Relaxed structures: Fm-3m CaF2(110) on Pm-3m LaAlO3(110)

3 cells of CaF2(110) on 3 of LaAlO3(110), with [1-1-2] along [1-11]; the film is strained by −1.6% and −1.6% in the plane and +1.6% along its normal. The learned potential PET-MAD placed the film on the substrate, for up to three pairs of terminations. DFT then relaxed up to 6 Å on each side of the interface, with the rest of the substrate held and the rest of the film rigid, and the same atoms of each slab alone.

The interface (21 Al, 30 Ca, 60 F, 21 La and 63 O atoms), relaxed in r2SCAN+rVV10:
195
Lattice="3.7748 5.3384 0 -7.5497 5.3384 0 0 0 51.2" pbc="T T F"
O -5.662 4.324 6.819
O -1.887 4.324 6.819
O 1.888 4.324 6.819
O 0.001 2.528 7.72
O -3.774 7.867 7.72
O 0.001 7.867 7.72
La -3.774 5.275 7.784
La 0.001 5.275 7.784
La -3.774 10.614 7.784
Al -1.886 2.825 7.893
Al 1.889 2.824 7.893
Al -1.886 8.163 7.893
O -5.661 6.617 9.028
O -1.886 6.617 9.028
O 1.889 6.617 9.028
O -1.887 3.895 9.345
O 1.887 3.895 9.345
O -1.887 9.234 9.345
O 0 0.019 10.503
La -0.002 2.647 10.529
Al -5.661 5.342 10.503
Al -1.886 5.342 10.503
Al 1.888 5.342 10.503
O -3.774 5.357 10.503
O 0 5.357 10.503
La -3.777 7.986 10.529
La -0.002 7.985 10.529
O -1.887 1.38 11.797
O -5.662 6.718 11.797
O -1.887 6.718 11.797
O -5.66 4.064 11.911
O -1.885 4.064 11.911
O 1.889 4.064 11.911
La 0 0 13.179
O -3.775 2.669 13.179
Al -1.887 2.669 13.179
O 0 2.669 13.179
Al 1.887 2.669 13.179
La -3.775 5.338 13.179
La 0 5.338 13.179
O -3.775 8.008 13.179
Al -1.887 8.008 13.179
O -1.887 1.335 14.514
O -5.662 4.004 14.514
O -1.887 4.004 14.514
O 1.887 4.004 14.514
O -5.662 6.673 14.514
O -1.887 6.673 14.514
O 0 0 15.848
La -3.775 2.669 15.848
La 0 2.669 15.848
Al -5.662 5.338 15.848
O -3.775 5.338 15.848
Al -1.887 5.338 15.848
O 0 5.338 15.848
Al 1.887 5.338 15.848
La -3.775 8.008 15.848
O -1.887 1.335 17.183
O -5.662 4.004 17.183
O -1.887 4.004 17.183
O 1.887 4.004 17.183
O -5.662 6.673 17.183
O -1.887 6.673 17.183
La 0 0 18.518
O -3.775 2.669 18.518
Al -1.887 2.669 18.518
O 0 2.669 18.518
Al 1.887 2.669 18.518
La -3.775 5.338 18.518
La 0 5.338 18.518
O -3.775 8.008 18.518
Al -1.887 8.008 18.518
O -1.879 4.046 19.817
O -5.675 4.05 19.81
O 1.887 4.077 19.776
O -1.905 1.386 19.912
O -5.643 6.718 19.901
O -1.883 6.704 19.91
O 0.01 0.068 21.193
La -0.003 2.687 21.17
Al -5.666 5.331 21.193
O -3.776 5.324 21.206
Al -1.877 5.318 21.215
O -0.005 5.327 21.224
Al 1.881 5.35 21.199
La -3.751 7.984 21.162
La -0.012 7.956 21.23
O 2.007 3.893 22.309
O -1.933 3.903 22.445
O -1.934 9.204 22.422
O -5.618 6.59 22.654
O -1.897 6.619 22.681
O 1.837 6.602 22.665
Al 1.878 2.847 23.736
O 0.063 2.61 23.763
La -3.762 5.249 23.793
La -7.534 5.335 23.823
Al -1.815 2.717 23.875
Al -1.943 8.115 23.998
La -0.102 5.389 24.099
O -3.883 7.868 24.09
O -0.008 7.928 24.075
O 1.848 4.295 24.851
O -5.65 4.424 24.893
O -1.889 4.159 25.039
F -1.622 1.519 25.419
F -2.028 6.922 25.453
Ca -3.098 3.034 26.561
F 0.119 6.084 26.791
Ca -4.021 7.119 26.769
F 1.455 2.632 26.951
Ca 2.032 4.869 26.951
F -3.538 9.218 27.074
F -4.004 4.948 27.207
F -1.588 3.59 28.483
F -0.475 0.367 28.703
Ca -5.822 4.246 28.672
F -2.774 7.215 28.671
F -0.307 8.054 28.704
Ca -0.96 5.854 28.764
Ca 0.374 2.398 28.88
F 0.918 4.576 28.908
F -5.336 6.435 28.888
Ca -2.814 3.248 30.642
F -3.365 9.109 30.599
F -0.898 1.994 30.745
F -4.651 4.592 30.692
Ca 2.267 5.082 30.717
F -2.134 5.45 30.672
F 0.329 6.385 30.694
Ca -4.012 6.849 30.681
F 1.65 2.855 30.766
Ca 0.378 2.393 32.633
F -4.013 2.843 32.633
F -1.522 3.722 32.633
F 1.02 4.623 32.633
F 3.511 5.502 32.633
Ca -0.88 5.952 32.633
F -5.271 6.402 32.633
F -2.78 7.281 32.633
Ca -2.139 9.511 32.633
F -0.867 1.954 34.583
F 1.624 2.833 34.583
Ca -2.768 3.283 34.583
F -4.668 4.612 34.583
Ca 2.265 5.062 34.583
F -2.125 5.513 34.583
F 0.365 6.392 34.583
Ca -4.026 6.842 34.583
F -3.384 9.072 34.583
Ca 0.378 2.393 36.532
F -4.013 2.843 36.532
F -1.522 3.722 36.532
F 1.02 4.623 36.532
F 3.511 5.502 36.532
Ca -0.88 5.952 36.532
F -5.271 6.402 36.532
F -2.78 7.281 36.532
Ca -2.139 9.511 36.532
F -0.867 1.954 38.481
F 1.624 2.833 38.481
Ca -2.768 3.283 38.481
F -4.668 4.612 38.481
Ca 2.265 5.062 38.481
F -2.125 5.513 38.481
F 0.365 6.392 38.481
Ca -4.026 6.842 38.481
F -3.384 9.072 38.481
Ca 0.378 2.392 40.409
F -4.009 2.843 40.44
F -1.522 3.721 40.44
F 1.024 4.623 40.44
F 3.511 5.5 40.44
Ca -0.88 5.951 40.409
F -5.267 6.402 40.44
F -2.781 7.28 40.44
Ca -2.138 9.51 40.409
F -0.874 1.948 42.357
F 1.628 2.832 42.356
F -4.663 4.612 42.356
F -2.132 5.506 42.357
F 0.37 6.391 42.356
F -3.391 9.066 42.357
Ca -2.769 3.279 42.454
Ca 2.264 5.059 42.454
Ca -4.027 6.838 42.454
Ca 0.377 2.388 44.165
Ca -0.881 5.947 44.165
Ca -2.139 9.506 44.165
F 0.964 4.599 44.346
F -5.327 6.378 44.346
F -0.294 8.158 44.346
F -0.205 0.179 44.352
F -1.463 3.738 44.352
F -2.721 7.297 44.352

The strained slab of Fm-3m CaF2(110) alone (30 Ca and 60 F atoms), relaxed in r2SCAN+rVV10:
90
Lattice="3.7748 5.3384 0 -7.5497 5.3384 0 0 0 30.72" pbc="T T F"
F -0.905 1.895 6.593
F 1.693 2.813 6.592
F -4.598 4.592 6.593
F -2.163 5.453 6.593
F 0.435 6.372 6.593
F -3.421 9.012 6.593
Ca -2.752 3.243 6.758
Ca 2.281 5.023 6.758
Ca -4.01 6.802 6.758
Ca 0.394 2.354 8.478
Ca -0.864 5.913 8.478
Ca -2.123 9.472 8.478
F -1.5 3.686 8.572
F 1.029 4.58 8.572
F 3.533 5.466 8.572
F -5.262 6.36 8.572
F -2.758 7.245 8.572
F -0.229 8.14 8.572
F -0.851 1.915 10.486
F 1.639 2.795 10.486
Ca -2.752 3.245 10.517
F -4.652 4.575 10.486
Ca 2.281 5.024 10.517
F -2.109 5.474 10.486
F 0.381 6.354 10.486
Ca -4.01 6.804 10.517
F -3.367 9.033 10.486
Ca 0.394 2.356 12.437
F -1.506 3.685 12.437
F 1.036 4.585 12.437
F 3.527 5.464 12.437
Ca -0.864 5.915 12.437
F -5.255 6.365 12.437
F -2.764 7.244 12.437
F -0.222 8.144 12.437
Ca -2.123 9.474 12.437
F -0.851 1.916 14.386
F 1.64 2.795 14.386
Ca -2.752 3.246 14.386
F -4.652 4.575 14.386
Ca 2.281 5.025 14.386
F -2.109 5.475 14.386
F 0.381 6.354 14.386
Ca -4.01 6.804 14.386
F -3.368 9.034 14.386
Ca 0.394 2.356 16.335
F -1.506 3.685 16.335
F 1.036 4.585 16.335
F 3.527 5.464 16.335
Ca -0.864 5.915 16.335
F -5.255 6.365 16.335
F -2.764 7.244 16.335
F -0.222 8.144 16.335
Ca -2.123 9.474 16.335
F -0.851 1.916 18.284
F 1.64 2.795 18.284
Ca -2.752 3.246 18.284
F -4.652 4.575 18.284
Ca 2.281 5.025 18.284
F -2.109 5.475 18.284
F 0.381 6.354 18.284
Ca -4.01 6.804 18.284
F -3.368 9.034 18.284
Ca 0.394 2.355 20.212
F -1.506 3.684 20.243
F 1.04 4.585 20.243
F 3.527 5.463 20.243
Ca -0.864 5.914 20.212
F -5.251 6.365 20.243
F -2.765 7.243 20.243
F -0.218 8.144 20.243
Ca -2.122 9.473 20.212
F -0.858 1.91 22.16
F 1.644 2.795 22.159
F -4.647 4.574 22.159
F -2.116 5.469 22.16
F 0.386 6.354 22.159
F -3.375 9.028 22.16
Ca -2.753 3.242 22.257
Ca 2.28 5.021 22.257
Ca -4.011 6.801 22.257
Ca 0.393 2.351 23.969
Ca -0.865 5.91 23.969
Ca -2.123 9.469 23.969
F 0.98 4.562 24.149
F -5.311 6.341 24.149
F -0.278 8.12 24.149
F -0.189 0.142 24.155
F -1.447 3.701 24.155
F -2.706 7.26 24.155
